Relaxed structures from a DFT study of an As dangling bond (backed by one As, one Ga and one In) near the interface of Al2O3 on As-terminated In0.5Ga0.5As(001)

They can include metastable forms and reference structures, such as a clean host or a free molecule. Learned potentials proposed many of the starting structures, and made any amorphous part.

A reaction's end (Al58As56FGa24H4In24O81, net moment 1 μB), relaxed in r2SCAN:
248
Lattice="11.849 0 0 0 11.7451 0 -0.5169 -0.4714 31.2563" pbc="T T T"
As 0.921 0.74 0.234
As 7.929 2.071 0.241
As 4.128 4.71 0.219
As 8.103 7.734 0.27
As 10.636 4.842 0.417
H 5.233 5.736 0.412
As 0.659 6.505 0.504
As 3.461 9.361 0.651
As 9.584 9.697 0.651
In 11.792 2.76 1.571
In 5.784 8.719 1.566
Ga 2.642 11.476 1.614
Ga 8.505 0.008 1.747
In 5.711 2.948 1.687
Ga 2.612 5.717 1.91
Ga 8.994 5.943 1.877
In 11.682 8.615 1.891
As 4.098 1.312 3.025
As 10.069 1.39 3.115
As 7.376 4.419 3.125
As 4.171 7.196 3.194
As 7.24 10.178 3.221
As 1.405 4.12 3.31
As 1.384 10.139 3.314
As 10.127 7.294 3.528
Ga 8.679 2.836 4.585
Ga 2.839 2.731 4.684
In 5.704 5.723 4.7
Ga 2.796 8.646 4.685
In 11.575 11.629 4.672
In 5.645 11.671 4.652
In 11.71 5.652 4.788
Ga 8.639 8.76 4.776
As 1.409 1.302 6.135
As 7.312 1.37 6.093
As 4.158 4.211 6.176
As 10.011 4.235 6.171
As 1.443 7.194 6.183
As 7.273 7.235 6.173
As 4.115 10.158 6.156
As 10.027 10.193 6.211
Ga 8.659 -0.078 7.611
In 11.667 2.787 7.607
Ga 2.786 5.709 7.611
Ga 8.661 5.76 7.607
In 11.652 8.673 7.623
Ga 2.747 11.595 7.629
In 5.754 2.78 7.657
In 5.703 8.705 7.658
As 4.127 1.312 9.108
As 10.05 1.342 9.08
As 1.402 4.276 9.08
As 7.315 4.304 9.107
As 4.116 7.182 9.088
As 10.025 7.218 9.089
As 1.391 10.143 9.11
As 7.322 10.19 9.094
Ga 2.772 2.814 10.542
Ga 8.711 2.833 10.52
In 11.621 5.729 10.537
Ga 2.743 8.63 10.544
In 5.738 -0.126 10.602
In 11.646 -0.112 10.566
In 5.689 5.74 10.595
Ga 8.671 8.714 10.563
As 1.376 1.408 12.017
As 7.348 1.417 12.013
As 10.07 4.234 12.034
As 1.343 7.189 12.02
As 7.281 7.242 12.028
As 4.154 10.064 11.986
As 10.066 10.169 12.044
As 4.114 4.241 12.08
Ga 2.775 -0.151 13.312
Ga 8.65 5.719 13.396
Ga 8.745 -0.012 13.453
Ga 2.671 5.698 13.486
In -0.213 8.672 13.533
In 5.792 2.837 13.577
In -0.169 2.854 13.606
In 5.679 8.634 13.601
As 4.142 1.221 14.814
As 1.463 10.216 14.83
As 7.359 10.294 14.849
As 9.964 7.128 14.888
As 7.346 4.412 15.047
As 3.965 7.119 14.974
As 10.076 1.406 15.094
As 1.345 4.351 15.166
Ga 8.562 8.671 16.222
Ga 2.855 2.694 16.295
In -0.143 -0.184 16.419
In 5.657 -0.211 16.425
Ga 2.694 8.73 16.423
Ga 8.716 2.975 16.532
In 5.5 5.648 16.533
In -0.267 5.985 16.636
H 2.869 -0.131 17.472
As 6.52 7.918 17.534
As 10.636 9.452 17.555
H 8.476 0.347 17.783
As 1.83 0.916 17.786
As 7.352 1.367 17.8
As 4.613 3.422 17.787
As 0.728 8.045 17.939
As 4.654 9.562 17.878
F 3.014 6.352 18.208
As 10.044 4.521 18.264
Al 3.115 4.817 18.909
O 1.499 4.656 19.726
O 6.913 5.926 19.841
O 9.674 11.422 19.753
O -0.01 1.936 19.949
Al -0.064 3.74 19.874
Al 6.943 7.867 19.934
Al 8.668 5.72 19.988
O 4.574 0.438 20.218
Al 1.543 1.043 20.232
Al 7.426 1.78 20.249
O 6.946 9.643 20.162
O 8.809 7.509 20.388
Al 10.401 1.024 20.502
O 9.132 2.312 20.5
O 3.881 5.234 20.528
Al 8.341 10.677 20.526
Al 5.62 10.868 20.599
Al 4.408 2.058 20.704
O 6.059 2.856 20.681
Al 5.514 5.78 20.903
O 7.142 0.178 20.963
O 2.625 2.26 20.958
Al 2.175 5.781 21.105
O 5.504 7.549 21.125
O 1.026 -0.24 21.243
O 2.656 7.482 21.467
O 11.172 3.832 21.582
O 8.765 4.962 21.612
O 0.421 6.333 21.63
Al 9.832 8.238 21.699
O -0.326 8.832 21.899
O 9.116 9.865 21.898
Al 9.344 3.311 21.992
Al 4.154 8.327 22.021
O 4.715 10.073 21.99
O 10.463 0.747 22.295
O 6.259 5.143 22.424
Al 1.091 7.801 22.413
Al 0.609 10.338 22.406
O 4.437 2.69 22.513
Al 6.155 3.34 22.451
O 2.003 4.67 22.515
O 7.771 2.538 22.592
Al 2.657 3.044 22.659
Al 0.211 4.931 22.65
Al 7.928 5.887 22.94
O 9.26 7.161 23.008
O 1.912 9.371 23.062
Al 9.71 10.856 23.234
Al 11.35 1.821 23.401
O 1.175 2.376 23.38
Al 4.784 10.985 23.576
O 10.06 3.005 23.672
O 4.117 7.728 23.731
O 5.878 0.742 23.757
O 11.388 10.746 23.839
O 8.447 0.03 24.013
Al 7.453 1.501 24.008
O 3.514 0.516 24.106
O 1.251 7.251 24.118
O 6.147 3.135 24.319
O -0.402 5.14 24.326
O 7.085 7.049 24.264
Al 4.619 1.951 24.42
O 8.31 4.85 24.397
O 6.119 10.001 24.369
O 9.037 9.441 24.543
O 3.2 3.256 24.634
Al 8.791 7.718 24.648
Al 2.581 8.544 24.576
Al 5.389 7.169 24.802
O 3.752 9.968 24.848
Al 9.948 4.295 24.906
Al 7.694 10.457 24.968
O -0.133 1.42 25.111
Al 6.678 4.622 25.114
Al 1.502 2.395 25.233
O 5.109 5.458 25.264
Al 0.836 6.017 25.345
Al -0.161 -0.297 25.434
Al 3.002 -0.301 25.665
O 7.91 1.664 25.805
Al 3.598 4.581 25.799
O 1.336 10.732 25.943
O 2.503 5.891 25.964
O 9.574 6.954 25.966
Al 5.299 9.841 25.989
O 0.977 3.715 26.25
O 2.43 1.288 26.294
O 4.937 1.958 26.258
O 5.315 8.082 26.33
O 2.238 8.432 26.337
O 10.27 -0.027 26.5
O 9.859 3.454 26.451
Al 9.553 1.647 26.582
O 7.089 10.254 26.604
Al 6.558 2.315 26.754
O 6.814 4.082 26.761
O 0.31 6.671 26.922
O 4.394 11.101 26.882
Al 10.606 7.516 27.242
O 11.148 9.216 27.283
Al 1.137 9.543 27.353
Al 3.498 2.02 27.529
O 3.51 3.838 27.458
Al 2.157 6.972 27.485
Al 1.101 3.65 27.993
Al 10.605 10.782 28.011
Al 5.208 7.609 28.064
Al 9.689 3.691 28.294
O 3.836 6.518 28.275
Al 7.668 10.011 28.269
O 9.386 1.911 28.361
O 6.898 2.011 28.424
Al 6.754 4.826 28.357
O 6.588 6.562 28.434
O 8.376 8.456 28.39
O 0.446 11.113 28.385
O 1.838 2.119 28.621
Al 4.737 11.207 28.646
O 11.346 4.093 28.694
O 1.686 5.272 28.724
O 1.769 8.429 28.676
O 8.463 4.893 28.769
O 10.335 6.745 28.84
O 4.698 9.149 28.796
O 9.036 11.091 28.752
O 4.444 1.325 28.901
Al 3.616 4.875 28.98
O 6.53 11.17 29.02
Al 8.433 6.846 29.096
Al 8.003 0.8 29.202
O 5.42 4.081 29.229
O 2.96 11.026 29.188
Al 1.537 0.449 29.348
Al -0.088 5.722 29.352
Al 3.053 9.265 29.595
Al 5.666 2.335 29.694
H 9.489 9.424 30.477

A reaction's end (Al58As56FGa24H4In24O81, net moment 1 μB), relaxed in r2SCAN:
248
Lattice="11.849 0 0 0 11.7451 0 -0.5169 -0.4714 31.2563" pbc="T T T"
As 0.921 0.751 0.235
As 4.126 4.71 0.217
As 7.937 2.087 0.256
As 8.102 7.74 0.266
As 10.626 4.829 0.401
H 5.233 5.732 0.426
As 0.648 6.495 0.491
As 3.453 9.361 0.653
As 9.582 9.702 0.652
In 11.782 2.76 1.574
In 5.778 8.719 1.562
Ga 2.632 11.476 1.617
In 5.704 2.94 1.691
Ga 8.504 0.007 1.751
Ga 2.6 5.713 1.904
Ga 8.987 5.937 1.863
In 11.676 8.604 1.884
As 4.088 1.306 3.025
As 10.063 1.387 3.119
As 7.367 4.416 3.122
As 4.161 7.189 3.187
As 7.233 10.174 3.218
As 1.396 4.117 3.307
As 1.371 10.131 3.309
As 10.117 7.284 3.519
Ga 8.665 2.828 4.583
In 5.632 11.659 4.649
Ga 2.824 2.722 4.681
In 5.688 5.713 4.696
Ga 2.782 8.635 4.679
In 11.56 11.613 4.673
In 11.694 5.641 4.784
Ga 8.627 8.747 4.769
As 1.394 1.29 6.13
As 7.298 1.356 6.088
As 4.142 4.199 6.172
As 9.997 4.224 6.167
As 1.429 7.181 6.175
As 7.258 7.223 6.166
As 4.101 10.145 6.151
As 10.011 10.175 6.208
Ga 8.64 -0.097 7.605
In 5.735 2.762 7.649
In 11.646 2.767 7.603
Ga 2.765 5.693 7.605
Ga 8.641 5.745 7.602
In 11.634 8.649 7.618
Ga 2.729 11.579 7.622
In 5.687 8.691 7.652
As 4.108 1.294 9.1
As 10.03 1.319 9.072
As 1.378 4.26 9.073
As 7.295 4.284 9.098
As 4.098 7.164 9.076
As 10.006 7.196 9.086
As 1.374 10.121 9.099
As 7.302 10.172 9.092
Ga 2.747 2.794 10.528
Ga 8.685 2.807 10.51
In 11.587 5.695 10.54
Ga 2.726 8.609 10.534
In 5.713 -0.147 10.599
In 11.618 -0.149 10.553
In 5.664 5.717 10.582
Ga 8.653 8.693 10.559
As 1.351 1.373 11.992
As 7.319 1.399 12.008
As 10.032 4.195 12.034
As 1.32 7.166 12.001
As 7.263 7.209 12.012
As 4.135 10.036 11.984
As 10.044 10.143 12.046
As 4.088 4.218 12.066
Ga 2.756 -0.169 13.294
Ga 8.709 -0.036 13.448
Ga 8.611 5.681 13.4
Ga 2.634 5.67 13.463
In 11.608 8.622 13.528
In -0.207 2.788 13.584
In 5.762 2.823 13.572
In 5.688 8.617 13.589
As 4.117 1.199 14.802
As 1.414 10.214 14.812
As 3.957 7.09 14.94
As 9.928 7.084 14.872
As 7.363 10.252 14.856
As 10.042 1.359 15.102
As 1.32 4.285 15.114
As 7.271 4.411 15.065
Ga 2.824 2.666 16.283
Ga 8.672 8.707 16.263
Ga 2.791 8.789 16.313
In 5.64 -0.237 16.394
Ga 8.644 2.937 16.5
In -0.253 11.434 16.462
In 5.447 5.689 16.597
In 11.504 5.812 16.565
H 2.829 -0.155 17.453
As 6.54 7.932 17.529
As 0.665 8.015 17.549
As 1.764 0.873 17.741
H 8.438 0.315 17.751
As 7.314 1.333 17.798
As 4.549 3.479 17.75
As 10.568 9.43 17.818
As 4.651 9.547 17.868
As 9.958 4.465 18.254
F 2.449 6.606 19.168
Al 3.009 3.978 19.461
O 9.595 -0.281 19.77
O 1.35 4.477 19.762
O 6.884 5.898 19.84
Al -0.201 3.675 19.883
Al 6.916 7.831 19.939
O -0.016 1.892 19.982
Al 8.638 5.707 19.988
Al 1.59 1.066 20.18
Al 7.463 1.727 20.239
O 6.929 9.608 20.193
O 4.523 0.339 20.287
O 8.79 7.486 20.403
Al 10.386 1.009 20.53
O 9.138 2.312 20.538
O 2.771 2.445 20.623
O 3.889 5.039 20.629
Al 8.326 10.643 20.557
O 6.087 2.775 20.718
Al 5.627 10.816 20.66
Al 4.498 1.939 20.806
Al 2.112 6.016 20.769
Al 5.474 5.735 20.901
O 7.124 0.149 20.994
O 5.472 7.508 21.122
O 1.202 -0.144 21.333
O 0.347 6.461 21.522
O 11.135 3.848 21.607
O 8.751 4.958 21.611
O 2.661 7.556 21.552
Al 9.884 8.23 21.674
O -0.293 8.919 21.896
O 9.13 9.848 21.912
Al 9.338 3.32 22.03
O 4.743 10.042 22.047
Al 4.172 8.309 22.069
O 10.539 0.725 22.296
O 1.99 4.855 22.395
O 6.267 5.135 22.426
Al 1.1 7.847 22.437
Al 0.663 10.404 22.435
O 4.406 2.664 22.52
Al 6.176 3.34 22.47
O 7.787 2.545 22.635
Al 0.222 5.045 22.552
Al 2.727 3.328 22.731
Al 7.94 5.903 22.933
O 9.302 7.162 23
O 1.914 9.414 23.135
Al 11.444 1.879 23.321
O 1.271 2.487 23.286
Al 9.745 10.825 23.258
Al 4.793 10.982 23.611
O 10.083 2.968 23.687
O 5.891 0.755 23.756
O 4.141 7.742 23.783
O 11.412 10.739 23.871
O 8.475 0.022 24.017
Al 7.479 1.482 24.019
O 3.536 0.527 24.131
O 1.243 7.26 24.127
O 6.126 3.162 24.32
O -0.389 5.155 24.269
O 7.116 7.068 24.251
Al 4.631 1.961 24.428
O 8.335 4.854 24.388
O 6.139 10.013 24.394
O 3.237 3.359 24.613
Al 8.828 7.72 24.635
Al 2.593 8.555 24.599
O 9.062 9.445 24.558
Al 5.432 7.205 24.831
Al 9.985 4.289 24.881
O 3.775 9.986 24.89
O 0.016 1.433 24.998
Al 7.718 10.457 24.981
Al 6.706 4.631 25.116
Al 1.552 2.445 25.184
O 5.157 5.497 25.301
Al 0.85 5.996 25.336
Al -0.105 -0.242 25.42
Al 3.023 -0.271 25.689
O 7.9 1.668 25.815
Al 3.643 4.642 25.827
O 2.527 5.931 25.966
O 9.583 6.968 25.974
Al 5.319 9.872 26.018
O 1.367 10.779 25.985
O 0.997 3.767 26.208
O 2.465 1.352 26.272
O 4.94 1.996 26.262
O 9.88 3.464 26.444
O 5.355 8.115 26.358
O 2.239 8.46 26.353
O 10.341 0.071 26.496
Al 9.526 1.683 26.608
O 7.111 10.294 26.619
Al 6.558 2.333 26.768
O 6.843 4.092 26.765
O 0.321 6.677 26.916
O 4.418 11.144 26.905
Al 10.627 7.541 27.232
O 11.153 9.25 27.272
Al 1.144 9.572 27.366
Al 3.506 2.051 27.54
O 3.516 3.87 27.466
Al 2.164 6.997 27.484
Al 1.119 3.684 27.963
Al 10.623 10.826 27.995
Al 5.224 7.636 28.084
Al 9.704 3.727 28.296
O 3.849 6.546 28.282
Al 7.68 10.042 28.282
O 6.892 2.027 28.437
O 9.374 1.956 28.379
Al 6.769 4.85 28.357
O 6.601 6.584 28.44
O 8.375 8.487 28.408
O 0.455 11.131 28.406
O 1.838 2.144 28.606
O 11.366 4.125 28.669
O 1.702 5.302 28.714
O 1.768 8.45 28.686
O 9.049 11.135 28.725
Al 4.746 11.235 28.67
O 8.479 4.927 28.764
O 10.35 6.78 28.834
O 4.703 9.176 28.811
O 4.444 1.357 28.917
Al 3.626 4.906 28.991
O 6.541 11.192 29.043
Al 8.446 6.872 29.094
Al 8.004 0.827 29.218
O 5.432 4.111 29.23
O 2.967 11.051 29.202
Al -0.069 5.755 29.329
Al 1.544 0.476 29.356
Al 3.054 9.287 29.603
Al 5.667 2.367 29.711
H 9.485 9.438 30.478

A reaction's end (Al58As56FGa24H4In24O81, net moment 1 μB), relaxed in r2SCAN:
248
Lattice="11.849 0 0 0 11.7451 0 -0.5169 -0.4714 31.2563" pbc="T T T"
As 0.897 0.726 0.238
As 4.129 4.729 0.221
As 7.96 2.119 0.272
As 8.101 7.737 0.291
As 10.624 4.838 0.429
H 5.234 5.753 0.43
As 0.648 6.502 0.523
As 3.448 9.343 0.638
As 9.583 9.701 0.666
In 11.788 2.755 1.569
In 5.772 8.724 1.56
Ga 2.627 11.459 1.603
Ga 8.509 0.02 1.745
In 5.704 2.945 1.681
Ga 2.605 5.721 1.912
Ga 8.983 5.937 1.886
In 11.671 8.609 1.903
As 4.085 1.306 3
As 10.068 1.392 3.114
As 7.36 4.418 3.121
As 4.166 7.194 3.186
As 7.235 10.184 3.204
As 1.403 4.113 3.299
As 1.377 10.131 3.307
As 10.116 7.288 3.531
Ga 8.666 2.832 4.568
In 5.635 11.672 4.625
Ga 2.832 2.719 4.665
In 5.689 5.719 4.69
Ga 2.787 8.636 4.668
In 11.568 11.62 4.66
In 11.703 5.639 4.771
Ga 8.625 8.759 4.761
As 1.403 1.291 6.112
As 7.299 1.365 6.067
As 9.998 4.228 6.142
As 7.259 7.232 6.149
As 4.105 10.155 6.118
As 4.145 4.2 6.154
As 1.432 7.184 6.158
As 10.015 10.186 6.191
Ga 8.646 -0.083 7.579
In 5.741 2.771 7.629
In 11.651 2.774 7.568
Ga 2.768 5.696 7.581
Ga 8.646 5.75 7.572
In 5.684 8.706 7.618
In 11.638 8.658 7.593
Ga 2.741 11.578 7.595
As 10.037 1.335 9.041
As 1.379 4.262 9.036
As 4.099 7.18 9.038
As 10.008 7.201 9.049
As 7.3 10.185 9.049
As 4.117 1.293 9.065
As 7.306 4.294 9.071
As 1.386 10.126 9.068
In 11.645 -0.121 10.506
Ga 2.747 2.788 10.478
Ga 8.699 2.821 10.483
In 5.677 5.747 10.533
In 11.589 5.7 10.496
Ga 2.724 8.605 10.505
Ga 8.647 8.703 10.501
In 5.734 -0.128 10.566
As 4.143 10.054 11.929
As 1.354 1.399 11.966
As 7.35 1.404 11.982
As 4.096 4.228 11.973
As 10.043 4.213 12.009
As 1.319 7.153 11.964
As 7.276 7.226 11.978
As 10.047 10.16 11.952
Ga 2.768 -0.161 13.245
Ga 8.78 -0.025 13.401
Ga 2.623 5.607 13.396
Ga 8.617 5.695 13.37
In 11.573 8.638 13.429
In 5.773 2.867 13.483
In 5.684 8.638 13.529
In -0.201 2.82 13.579
As 4.092 1.301 14.705
As 1.341 10.244 14.691
As 3.932 7.062 14.815
As 9.949 7.103 14.846
As 7.407 10.277 14.786
As 7.294 4.407 15.024
As 10.078 1.366 15.103
As 1.343 4.277 15.124
Ga 2.514 8.64 16.108
In 5.767 0.023 16.204
Ga 8.589 8.653 16.209
Ga 2.765 2.564 16.373
In -0.03 -0.112 16.499
Ga 8.702 2.977 16.491
In 5.429 5.681 16.48
In -0.264 5.912 16.544
As 4.66 9.579 17.122
As 6.497 7.91 17.485
As 10.719 9.424 17.513
As 2.147 0.578 17.721
As 4.548 3.532 17.706
H 8.461 0.351 17.769
As 7.355 1.39 17.815
As 0.802 7.951 17.83
As 10.001 4.534 18.229
H 4.281 9.883 18.526
Al 3.028 3.935 19.447
O 1.414 4.636 19.759
O 6.87 5.898 19.798
O 9.623 11.406 19.772
O -0.028 1.937 19.921
Al -0.163 3.728 19.862
Al 6.887 7.842 19.947
Al 1.562 1.043 20.029
Al 8.627 5.709 19.965
O 6.892 9.618 20.127
O 4.517 0.303 20.3
Al 7.42 1.706 20.286
F 4.162 9.355 20.254
O 8.772 7.496 20.378
Al 10.396 0.999 20.502
O 9.113 2.285 20.534
O 2.764 2.438 20.531
Al 8.277 10.654 20.541
O 3.832 5.145 20.564
Al 5.488 10.687 20.72
Al 4.456 1.882 20.844
O 6.037 2.75 20.755
Al 5.482 5.739 20.903
O 7.101 0.137 21.015
Al 2.127 5.831 21.045
O 1.106 -0.118 21.24
O 5.55 7.477 21.197
O 2.631 7.478 21.438
O 11.148 3.839 21.591
O 8.748 4.952 21.59
O 0.365 6.384 21.603
Al 9.828 8.237 21.676
O -0.325 8.897 21.842
Al 4.141 8.446 21.883
O 9.077 9.844 21.911
Al 9.335 3.307 22.013
O 10.499 0.733 22.29
O 4.904 10.092 22.291
O 6.252 5.096 22.407
Al 1.092 7.859 22.366
Al 0.641 10.412 22.355
O 4.352 2.64 22.543
Al 6.146 3.307 22.504
O 1.965 4.749 22.513
Al 0.165 4.99 22.631
O 7.784 2.551 22.662
Al 2.705 3.238 22.908
Al 7.915 5.876 22.918
O 9.245 7.162 22.998
O 1.946 9.431 23.002
Al 9.717 10.811 23.245
Al 11.403 1.829 23.364
O 1.244 2.393 23.38
O 10.1 3.001 23.685
O 4.091 7.779 23.686
Al 4.871 11.029 23.744
O 5.924 0.811 23.829
O 11.404 10.718 23.828
Al 7.526 1.481 24.047
O 8.521 0.026 24.091
O 1.218 7.345 24.08
O 3.573 0.545 24.222
O 6.082 3.221 24.345
O 11.442 5.183 24.328
O 7.062 7.005 24.274
O 8.321 4.849 24.384
Al 4.655 1.976 24.517
Al 2.611 8.605 24.536
O 6.193 10.084 24.546
Al 8.774 7.7 24.647
O 9.057 9.422 24.571
O 3.213 3.315 24.695
Al 5.347 7.228 24.773
Al 9.957 4.299 24.912
O 3.787 9.987 24.943
O -0.084 1.384 25.06
Al 6.662 4.715 25.111
Al 7.783 10.474 25.108
Al 1.487 2.354 25.293
O 5.07 5.523 25.294
Al 0.789 6.159 25.311
Al -0.16 -0.318 25.42
Al 3.03 -0.292 25.744
O 7.92 1.701 25.833
Al 3.59 4.644 25.86
O 2.423 5.889 25.957
O 9.542 6.97 25.994
O 1.348 10.749 25.955
Al 5.348 9.862 26.108
O 4.951 2.015 26.329
O 0.941 3.636 26.31
O 5.34 8.094 26.342
O 2.223 8.431 26.307
O 2.453 1.297 26.364
O 10.294 0.01 26.522
O 9.868 3.473 26.469
Al 9.561 1.675 26.615
O 7.164 10.261 26.736
Al 6.58 2.383 26.779
O 6.826 4.149 26.758
O 0.275 6.733 26.914
O 4.444 11.151 26.955
Al 10.565 7.558 27.274
O 11.14 9.255 27.294
Al 1.134 9.544 27.339
O 3.492 3.872 27.497
Al 2.136 6.986 27.477
Al 3.509 2.052 27.595
Al 1.105 3.656 28.033
Al 10.634 10.825 28.043
Al 5.215 7.619 28.066
O 3.836 6.531 28.25
Al 9.702 3.72 28.317
O 9.403 1.94 28.389
O 6.922 2.05 28.445
Al 6.766 4.872 28.363
Al 7.717 10.024 28.393
O 0.482 11.129 28.399
O 6.607 6.605 28.459
O 8.449 8.473 28.46
O 1.866 2.143 28.69
O 11.354 4.105 28.738
O 1.675 5.317 28.728
O 1.788 8.456 28.661
Al 4.774 11.258 28.717
O 8.471 4.917 28.79
O 4.722 9.161 28.803
O 9.078 11.131 28.815
O 10.35 6.754 28.867
O 4.472 1.367 28.962
Al 3.618 4.912 29.005
Al 8.455 6.854 29.144
O 6.562 11.195 29.115
Al 8.028 0.841 29.24
O 5.435 4.124 29.235
O 2.997 11.056 29.239
Al 1.557 0.46 29.383
Al -0.079 5.74 29.375
Al 3.071 9.283 29.589
Al 5.699 2.39 29.724
H 9.515 9.407 30.499

A reaction's end (Al58As56FGa24H4In24O81, net moment 1 μB), relaxed in r2SCAN:
248
Lattice="11.849 0 0 0 11.7451 0 -0.5169 -0.4714 31.2563" pbc="T T T"
As 0.908 0.735 0.234
As 4.112 4.702 0.219
As 7.924 2.076 0.251
As 8.088 7.725 0.272
As 10.613 4.818 0.414
H 5.217 5.727 0.427
As 0.635 6.484 0.506
As 3.445 9.349 0.653
As 9.568 9.687 0.657
In 11.772 2.745 1.579
In 5.765 8.708 1.573
Ga 2.621 11.462 1.619
In 5.692 2.933 1.691
Ga 8.491 -0.003 1.753
Ga 2.59 5.7 1.912
Ga 8.974 5.924 1.875
In 11.661 8.594 1.896
As 4.078 1.295 3.028
As 10.051 1.374 3.125
As 7.354 4.403 3.129
As 4.148 7.177 3.197
As 7.223 10.164 3.226
As 1.385 4.104 3.316
As 1.361 10.12 3.315
As 10.104 7.273 3.53
Ga 8.654 2.817 4.591
Ga 2.815 2.708 4.69
In 5.678 5.702 4.705
Ga 2.769 8.623 4.687
In 11.552 11.603 4.68
In 5.623 11.651 4.656
In 11.685 5.631 4.793
Ga 8.616 8.737 4.781
As 1.388 1.276 6.142
As 7.288 1.349 6.099
As 4.135 4.186 6.182
As 9.986 4.214 6.174
As 1.417 7.171 6.189
As 7.248 7.211 6.177
As 4.088 10.136 6.153
As 10.003 10.167 6.218
Ga 8.635 -0.103 7.616
In 11.638 2.759 7.607
Ga 2.756 5.679 7.615
Ga 8.633 5.733 7.613
In 11.623 8.644 7.634
Ga 2.722 11.562 7.637
In 5.727 2.753 7.667
In 5.671 8.682 7.654
As 4.104 1.276 9.114
As 10.027 1.315 9.084
As 1.371 4.243 9.082
As 7.291 4.275 9.117
As 4.086 7.156 9.084
As 9.996 7.185 9.099
As 1.364 10.111 9.122
As 7.288 10.162 9.09
Ga 2.736 2.77 10.54
Ga 8.688 2.8 10.532
In 11.587 5.687 10.547
In 5.721 -0.155 10.615
In 11.624 -0.135 10.575
In 5.659 5.719 10.591
Ga 2.709 8.584 10.554
Ga 8.631 8.685 10.559
As 1.351 1.375 12.037
As 7.334 1.383 12.033
As 1.315 7.135 12.033
As 7.25 7.209 12.037
As 4.129 10.024 11.984
As 10.018 10.148 12.028
As 4.083 4.206 12.056
As 10.044 4.192 12.056
Ga 2.762 -0.198 13.32
Ga 8.611 5.676 13.407
Ga 8.738 -0.042 13.485
Ga 2.625 5.604 13.492
In 11.573 8.636 13.492
In -0.198 2.813 13.645
In 5.755 2.818 13.558
In 5.644 8.6 13.606
As 4.096 1.236 14.806
As 1.357 10.207 14.786
As 9.926 7.096 14.88
As 7.323 10.274 14.871
As 3.933 7.032 14.958
As 7.314 4.358 15.065
As 10.082 1.348 15.159
As 1.346 4.258 15.221
Ga 8.553 8.651 16.226
Ga 2.47 8.592 16.271
In 5.724 -0.022 16.403
Ga 2.741 2.474 16.463
In -0.027 -0.12 16.566
Ga 8.717 2.946 16.553
In 5.458 5.56 16.562
In 11.559 5.926 16.591
As 4.609 9.521 17.416
As 6.494 7.864 17.521
As 10.632 9.447 17.509
H 8.484 0.332 17.838
As 2.152 0.507 17.837
As 7.384 1.373 17.914
As 4.553 3.336 17.856
As 0.682 7.977 17.93
F 3.036 6.342 18.175
As 10.019 4.529 18.268
Al 3.096 4.817 18.909
H 4.351 9.65 18.909
O 1.487 4.692 19.727
O 9.719 11.422 19.748
O 6.905 5.98 19.845
O 0.002 1.956 19.927
Al -0.062 3.749 19.86
Al 6.928 7.918 19.935
Al 8.658 5.755 19.982
Al 1.547 1.03 20.142
O 6.924 9.714 20.137
O 4.706 0.462 20.234
Al 7.466 1.82 20.407
O 8.796 7.554 20.386
Al 10.446 1.024 20.506
O 9.184 2.325 20.511
O 3.876 5.276 20.515
Al 8.385 10.688 20.514
Al 4.419 2.11 20.586
O 6.075 2.91 20.675
Al 5.729 10.961 20.781
O 2.635 2.249 20.907
Al 5.503 5.826 20.9
O 7.249 0.194 21.096
Al 2.173 5.814 21.099
O 5.489 7.603 21.118
O 0.999 -0.197 21.243
O 2.658 7.516 21.472
O 11.18 3.859 21.576
O 8.761 4.99 21.605
O 0.426 6.359 21.642
Al 9.84 8.255 21.704
O -0.32 8.854 21.899
O 9.118 9.874 21.902
Al 9.371 3.348 21.982
Al 4.146 8.36 22.049
O 4.732 10.105 22.037
O 10.462 0.751 22.304
Al 6.127 3.382 22.44
O 6.251 5.186 22.419
Al 1.092 7.827 22.423
Al 0.611 10.368 22.403
O 7.757 2.551 22.537
O 4.427 2.72 22.488
O 2.015 4.682 22.494
Al 2.651 3.041 22.588
Al 0.228 4.944 22.648
Al 7.925 5.911 22.941
O 9.26 7.181 23.01
O 1.918 9.398 23.066
Al 9.708 10.883 23.233
Al 11.36 1.835 23.392
O 1.181 2.405 23.361
Al 4.771 11.014 23.622
O 5.867 0.769 23.741
O 10.057 3.016 23.664
O 4.118 7.751 23.747
O 11.385 10.752 23.845
O 8.443 0.055 24.018
Al 7.446 1.527 23.989
O 3.506 0.538 24.126
O 1.252 7.275 24.127
O 6.158 3.156 24.298
O -0.396 5.152 24.322
O 7.085 7.071 24.267
Al 4.609 1.983 24.407
O 8.311 4.864 24.39
O 6.117 10.039 24.396
O 9.03 9.464 24.549
O 3.205 3.275 24.642
Al 2.576 8.569 24.591
Al 8.789 7.742 24.65
Al 5.39 7.185 24.816
Al 9.953 4.307 24.901
O 3.749 9.988 24.871
Al 7.698 10.487 24.987
O -0.111 1.435 25.095
Al 6.682 4.634 25.116
Al 1.52 2.421 25.218
O 5.114 5.472 25.269
Al 0.84 6.029 25.35
Al -0.158 -0.277 25.431
Al 2.996 -0.279 25.685
O 7.901 1.685 25.797
Al 3.598 4.597 25.803
O 1.335 10.747 25.95
O 2.507 5.912 25.969
O 9.572 6.974 25.966
Al 5.303 9.86 26.014
O 0.981 3.736 26.243
O 2.425 1.311 26.304
O 4.936 1.98 26.25
O 5.318 8.099 26.341
O 2.236 8.449 26.35
O 9.859 3.467 26.447
O 10.274 0 26.5
Al 9.54 1.665 26.583
O 7.093 10.274 26.622
Al 6.554 2.325 26.759
O 6.815 4.092 26.761
O 0.308 6.686 26.924
O 4.394 11.125 26.897
Al 10.604 7.532 27.244
O 11.143 9.234 27.288
Al 1.132 9.559 27.362
Al 3.499 2.039 27.532
O 3.509 3.856 27.465
Al 2.155 6.986 27.494
Al 1.102 3.666 27.988
Al 10.605 10.804 28.012
Al 5.206 7.623 28.075
Al 9.688 3.706 28.295
O 3.835 6.534 28.286
Al 7.669 10.026 28.287
O 9.378 1.929 28.361
O 6.893 2.022 28.429
Al 6.752 4.839 28.357
O 6.586 6.574 28.433
O 8.371 8.47 28.404
O 0.447 11.13 28.388
O 1.836 2.137 28.629
O 11.346 4.107 28.689
O 1.684 5.291 28.723
O 1.762 8.444 28.684
Al 4.736 11.225 28.662
O 8.461 4.908 28.766
O 10.333 6.759 28.84
O 4.695 9.164 28.803
O 9.037 11.11 28.756
O 4.442 1.343 28.905
Al 3.615 4.889 28.988
O 6.528 11.183 29.037
Al 8.43 6.856 29.1
Al 8 0.815 29.212
O 5.42 4.097 29.234
O 2.959 11.041 29.203
Al -0.088 5.736 29.348
Al 1.535 0.466 29.356
Al 3.049 9.277 29.603
Al 5.664 2.351 29.703
H 9.477 9.416 30.485
